Relaxed structures: amorphous Sn60Ga25Zn15 oxide

A learned potential made each cell by melting and quenching, and DFT then relaxed it at 0 K.

A cell of the glass, with its volume free (Ga10O64Sn22Zn5), relaxed in r2SCAN+rVV10:
101
Lattice="10.6876 0 0 0 10.6876 0 0 0 10.6876" pbc="T T T"
O 2.132 4.097 0.13
O 7.516 10.518 0.159
O 2.198 7.19 0.368
O 0.61 9.281 0.426
Ga 3.492 0.683 0.553
O 10.2 1.482 0.562
O 10.53 6.183 0.585
O 5.199 7.301 0.574
O 3.624 9.421 0.778
Sn 5.789 9.361 0.752
O 4.03 2.371 0.91
O 7.208 5.543 0.939
O 4.5 4.729 1.169
O 7.047 2.223 1.511
Ga 0.42 0.051 1.628
Zn 8.979 5.515 1.576
Sn 0.603 7.596 1.808
O 2.213 0.488 2.016
Sn 5.648 6.118 2.123
O 6.841 8.303 2.109
O 9.878 3.834 2.157
O 5.154 0.065 2.263
Sn 8.95 2.017 2.266
Ga 3.804 3.515 2.437
O 10.317 9.27 2.599
O 8.002 0.219 2.912
Sn 3.433 9.778 2.923
O 9.229 6.968 3.026
O 2.035 8.349 3.094
Sn 8.441 8.949 3.051
O 10.637 1.161 3.16
O 1.349 6.019 3.177
Ga 6.365 1.261 3.262
O 2.135 3.134 3.294
Sn 0.496 4.301 3.635
O 4.201 5.441 3.591
O 6.796 5.567 3.706
O 5.061 2.805 3.754
O 4.504 8.222 3.792
O 7.822 2.591 3.976
Sn 2.927 6.875 4.188
O 2.965 0.14 4.548
Sn 1.476 1.476 4.559
O 9.599 4.87 4.741
O 5.892 0.302 4.923
Sn 8.354 6.41 4.947
O 7.746 8.351 4.857
Sn 5.777 4.308 5.001
Zn 5.87 8.955 5.041
O 0.073 2.854 5.077
Ga 8.975 2.383 5.385
Zn 4.306 1.236 5.583
O 0.185 8.736 5.78
O 8.679 0.633 5.879
O 2.758 2.373 6.039
O 1.536 4.858 5.965
O 2.833 7.417 6.12
O 4.325 5.06 6.246
O 7.053 5.369 6.215
O 0.771 0.722 6.352
Zn 6.87 0.997 6.495
O 6.179 2.883 6.513
O 9.602 6.426 6.633
Sn 10.44 4.582 6.74
O 5.423 8.307 6.814
Sn 9.928 10.115 6.832
O 8.868 3.361 6.985
Ga 2.911 4.066 7.035
Ga 1.461 8.304 6.976
O 3.963 0.385 7.339
Sn 4.286 6.737 7.53
O 8.7 8.67 7.675
Sn 2.149 1.189 7.887
Sn 7.053 4.086 7.994
O 1.612 9.809 8.101
O 6.802 0.198 8.21
Sn 5.105 9.762 8.239
O 2.876 5.554 8.432
O 3.19 2.937 8.527
O 0.551 2.403 8.596
Sn 9.524 6.978 8.563
O 10.627 5.108 8.704
O 5.605 5.763 8.665
O 0.847 7.523 8.665
O 9.593 0.02 8.766
O 3.704 8.337 8.774
O 8.091 5.536 8.943
Ga 9.699 1.733 9.316
Ga 8.085 9.593 9.254
O 8.115 2.602 9.369
O 5.724 3.268 9.472
O 6.3 8.651 9.482
Sn 1.439 5.728 9.904
Sn 2.126 8.929 9.912
O 2.161 0.724 9.958
Sn 6.784 6.683 10.025
O 5.028 0.299 10.115
O 8.574 7.841 10.143
Ga 3.992 3.703 10.184
Sn 6.611 1.632 10.293
Zn 1.247 2.469 10.514

A cell of the glass, with its volume free (Ga10O64Sn22Zn5), relaxed in r2SCAN+rVV10:
101
Lattice="10.7653 0 0 0 10.7653 0 0 0 10.7653" pbc="T T T"
O 5.062 4.934 0.013
O 1.068 9.078 0.291
O 8.807 3.463 0.41
O 2.473 5.919 0.374
O 3.503 0.149 0.699
O 10.682 6.75 0.947
O 10.763 0.759 1.218
Ga 7.569 7.348 1.2
O 3.487 8.222 1.216
Zn 5.083 3.515 1.315
O 0.587 3.951 1.308
O 5.754 7.232 1.393
Zn 7.776 10.592 1.415
Sn 1.622 7.578 1.691
O 5.988 0.712 1.842
Sn 9.813 2.518 1.826
O 8.34 8.823 2.045
O 8.281 5.942 2.132
O 3.72 2.468 2.267
Ga 10.122 5.401 2.251
Sn 4.102 0.437 2.603
O 8.391 1.329 2.596
O 6.418 3.73 2.757
Ga 4.585 7.577 2.85
O 0.664 8.999 2.82
Ga 0.562 0.159 2.915
Zn 2.068 3.131 2.852
O 2.868 6.751 3.143
O 0.426 2.036 3.279
O 9.283 4.024 3.376
Sn 6.758 1.932 3.497
O 0.095 6.657 3.474
O 2.349 0.161 3.599
Sn 9.624 8.346 3.621
O 4.695 9.308 3.552
Sn 7.387 5.259 3.794
O 1.248 4.395 3.961
O 9.82 10.403 3.952
O 5.627 6.469 4.055
O 5.232 0.99 4.354
O 8.296 6.999 4.504
Sn 1.761 6.13 4.718
Zn 10.595 3.326 4.851
O 7.528 9.589 5.179
Ga 2.351 10.002 5.19
Sn 5.566 9.877 5.319
O 7.674 1.758 5.36
O 6.424 4.286 5.39
O 2.07 8.162 5.367
O 3.42 5.198 5.545
Sn 9.088 0.267 5.666
O 9.75 8.627 5.775
O 10.441 1.746 5.976
Sn 5.194 6.062 6.023
O 3.832 10.464 6.087
Ga 8.019 7.916 6.166
O 0.596 6.34 6.37
O 5.047 8.117 6.443
O 9.078 4.086 6.46
O 1.117 10.333 6.535
O 1.212 3.89 6.62
O 7.055 6.369 6.717
Sn 0.643 8.336 6.811
Sn 7.3 3.18 6.877
O 2.679 1.87 7.074
Sn 3.126 3.856 7.145
O 6.017 10.641 7.253
Ga 4.349 0.996 7.362
O 5.131 2.736 7.433
Sn 0.75 1.417 7.631
Sn 10.514 4.853 7.575
O 9.499 10.681 7.585
O 4.523 5.232 7.824
O 7.501 8.575 7.912
O 9.357 6.575 8.038
O 7.762 1.82 8.302
Sn 5.323 8.942 8.369
O 7.076 4.33 8.691
Sn 7.445 6.345 8.68
O 0.917 8.302 8.703
Sn 7.961 10.418 8.816
O 0.25 3.049 8.897
O 4.008 10.756 8.89
Ga 5.162 3.918 9.198
O 1.082 0.359 9.348
O 3.093 3.602 9.253
O 0.537 5.629 9.259
O 5.755 7.147 9.305
O 3.593 8.241 9.298
Sn 10.267 7.375 9.811
O 9.343 9.201 9.941
O 6.327 9.915 9.923
Ga 7.769 2.513 10.048
Sn 2.579 9.836 10.008
Sn 1.498 4.26 10.286
O 5.858 2.495 10.367
O 8.336 6.785 10.395
Zn 5.204 0.664 10.546
O 8.481 0.73 10.518
Ga 10.509 10.478 10.532
Sn 4.288 6.791 10.686

A cell of the glass, with its volume free (Ga10O64Sn22Zn5), relaxed in r2SCAN+rVV10:
101
Lattice="10.754 0 0 0 10.754 0 0 0 10.754" pbc="T T T"
O 7.126 -0.001 0.14
Ga 7.6 1.817 0.303
O 0.546 3.164 0.878
O 6.519 8.322 1.039
O 1.645 0.395 1.093
Zn 7.325 6.258 1.131
Sn 3.447 6.685 1.099
Sn 8.356 9.231 1.058
O 1.73 7.708 1.352
Sn 10.526 1.326 1.477
Sn 4.593 3.674 1.518
O 6.262 2.587 1.59
O 5.321 5.621 1.575
O 8.964 7.365 1.72
Ga 1.058 9.418 1.764
O 4.603 10.025 1.807
O 8.64 1.898 1.973
O 2.878 4.98 2.06
O 10.023 10.062 2.236
Zn 3.262 0.5 2.534
O 3.26 2.494 2.503
O 7.944 4.936 2.538
Sn 1.41 3.651 2.594
Ga 5.814 8.929 2.825
O 4.077 7.491 2.886
O 7.468 9.916 2.877
O 0.573 1.914 3.222
Sn 7.53 3.026 3.218
Ga 9.291 6.214 3.225
O 0.158 5.112 3.339
O 1.996 9.922 3.345
O 6.674 7.367 3.584
O 5.306 3.936 3.675
Sn 5.25 5.988 3.739
Ga 9.01 9.775 3.892
O 1.345 7.379 4.127
O 4.11 0.94 4.41
O 9.256 8.043 4.393
Sn 2.91 8.508 4.373
O 4.814 9.192 4.538
O 2.09 3.701 4.594
O 6.829 1.456 4.707
Sn 3.883 2.831 4.694
O 8.868 3.031 4.695
Sn 1.453 5.628 4.913
Zn 0.398 1.27 4.986
O 8.681 5.733 5.023
O 9.496 0.265 5.094
O 3.575 5.938 5.06
Sn 7.641 7.403 5.444
Sn 5.558 0.042 5.521
O 6.109 5.989 5.652
O 7.046 9.352 5.886
Sn 8.34 1.511 6.206
O 1.745 1.06 6.289
Sn 9.377 4.317 6.254
O 2.359 8.68 6.333
O 0.344 5.268 6.434
O 4.63 3.332 6.475
O 10.226 2.437 6.687
Sn 4.587 5.371 6.81
O 7.681 3.276 7.014
O 4.201 0.203 7.08
O 6.636 0.698 7.257
Ga 2.397 10.342 7.257
O 8.16 7.692 7.41
O 2.684 5.38 7.605
O 4.463 7.246 7.668
O 9.126 0.031 7.833
Ga 0.99 2.066 7.773
Sn 7.556 9.616 7.905
O 8.92 5.118 8.102
Sn 2.458 7.454 8.071
Sn 4.756 1.659 8.371
O 2.897 2.467 8.376
O 5.596 5.139 8.531
O 0.447 7.5 8.567
O 0.991 0.422 8.698
Sn 7.275 4.095 8.834
O 2.689 9.266 8.841
O 0.633 3.559 8.92
O 6.039 8.952 8.948
Sn 9.171 6.9 8.974
Ga 5.662 7.054 9.172
Sn 2.441 4.242 9.289
O 6.245 2.426 9.411
Ga 10.191 10.326 9.384
O 8.766 8.864 9.709
O 7.319 6.33 9.888
O 4.255 0.486 9.977
Zn 2.336 0.003 10.1
O 2.319 6.166 10.099
Zn 10.141 4.084 10.348
O 8.334 3.453 10.387
O 3.947 3.783 10.443
O 10.158 6.034 10.514
Ga 0.732 7.331 10.533
O 4.421 7.741 10.468
O 9.557 0.867 10.562
O 0.297 9.176 10.708
Sn 5.34 9.708 10.719

A cell of the glass, with its volume free (Ga10O65Sn22Zn6), relaxed in r2SCAN+rVV10:
103
Lattice="10.8535 0 0 0 10.8535 0 0 0 10.8535" pbc="T T T"
O 4.652 4.443 0.173
Sn 0.458 3.414 0.311
O 10.627 9.999 0.323
O 5.498 9.719 0.631
O 0.233 5.329 0.89
Sn 9.899 0.908 1.006
O 2.388 8.943 0.965
O 9.17 2.987 1.092
Sn 1.472 7.004 1.058
Zn 2.531 1.006 1.229
O 7.998 0.383 1.348
Sn 5.953 0.81 1.321
Sn 4.253 8.251 1.436
Ga 9.731 8.726 1.365
O 5.893 6.973 1.545
O 4.232 1.697 1.629
O 6.595 2.974 1.603
O 0.729 1.948 1.801
O 8.578 5.691 1.843
Zn 4.571 3.596 1.912
O 3.004 6.557 2.185
O 0.066 7.662 2.297
O 8.193 8.671 2.369
Sn 8.052 3.669 2.843
O 10.059 10.717 2.777
O 2.302 0.067 2.98
Sn 7.323 6.903 3.037
Ga 8.016 10.381 3.123
O 6.201 0.083 3.195
Zn 10.246 6.137 3.344
O 4.241 8.827 3.3
O 3.989 4.325 3.527
O 6.714 5.005 3.619
Sn 0.722 0.796 3.859
O 1.017 5.126 3.916
O 9.441 4.388 4.077
O 7.478 2.261 4.209
Sn 2.806 5.897 4.2
Ga 2.772 9.58 4.161
O 8.806 6.877 4.523
O 6.712 8.244 4.495
O 10.149 1.877 4.583
O 4.64 6.52 4.726
Zn 5.707 1.076 4.753
O 2.131 7.898 4.847
O 8.484 10.32 4.932
O 1.729 2.438 4.95
Ga 4.992 8.291 5.047
Sn 5.32 4.596 5.114
Sn 0.139 3.709 5.188
O 1.312 10.303 5.324
O 4.308 10.077 5.423
O 4.864 2.609 5.503
Ga 8.332 8.491 5.51
Sn 8.513 1.384 5.721
Zn 8.644 5.252 5.915
O 3.277 4.731 6.045
Sn 3.091 2.723 6.443
O 6.751 5.281 6.402
O 9.239 3.186 6.533
O 10.709 5.18 6.501
O 9.939 8.287 6.455
Sn 0.962 8.692 6.465
O 6.708 0.976 6.622
O 4.666 8.014 7.062
O 7.6 8.323 7.238
O 2.963 0.782 7.33
O 1.62 7.042 7.336
Sn 4.18 10.07 7.424
Zn 6.326 6.816 7.533
O 9.222 0.737 7.552
O 1.115 2.593 7.784
Ga 0.482 5.703 8.177
Sn 10.009 2.514 8.31
O 3.793 2.859 8.372
O 0.189 9.476 8.373
Sn 7.266 0.794 8.539
Sn 3.298 7.029 8.481
Sn 9.209 8.501 8.52
O 2.839 9.062 8.537
O 4.805 5.635 8.636
O 9.644 6.501 8.641
O 5.62 10.344 8.702
Ga 2.34 1.737 8.99
O 8.131 2.589 9.052
O 2.166 5.39 9.082
O 10.383 4.285 9.485
O 6.687 7.455 9.506
O 8.073 9.999 9.499
Ga 3.538 4.224 9.554
Ga 6.427 9.19 9.966
Sn 1.413 9.494 10.014
O 10.638 1.712 10.125
O 1.049 7.498 10.067
O 2.341 0.385 10.23
O 6.321 1.515 10.288
O 7.444 4.92 10.342
O 2.293 3.047 10.53
Sn 5.718 6.04 10.528
O 4.066 7.321 10.458
Sn 9.251 5.837 10.62
Ga 7.402 3.059 10.71
O 9.115 7.825 10.7
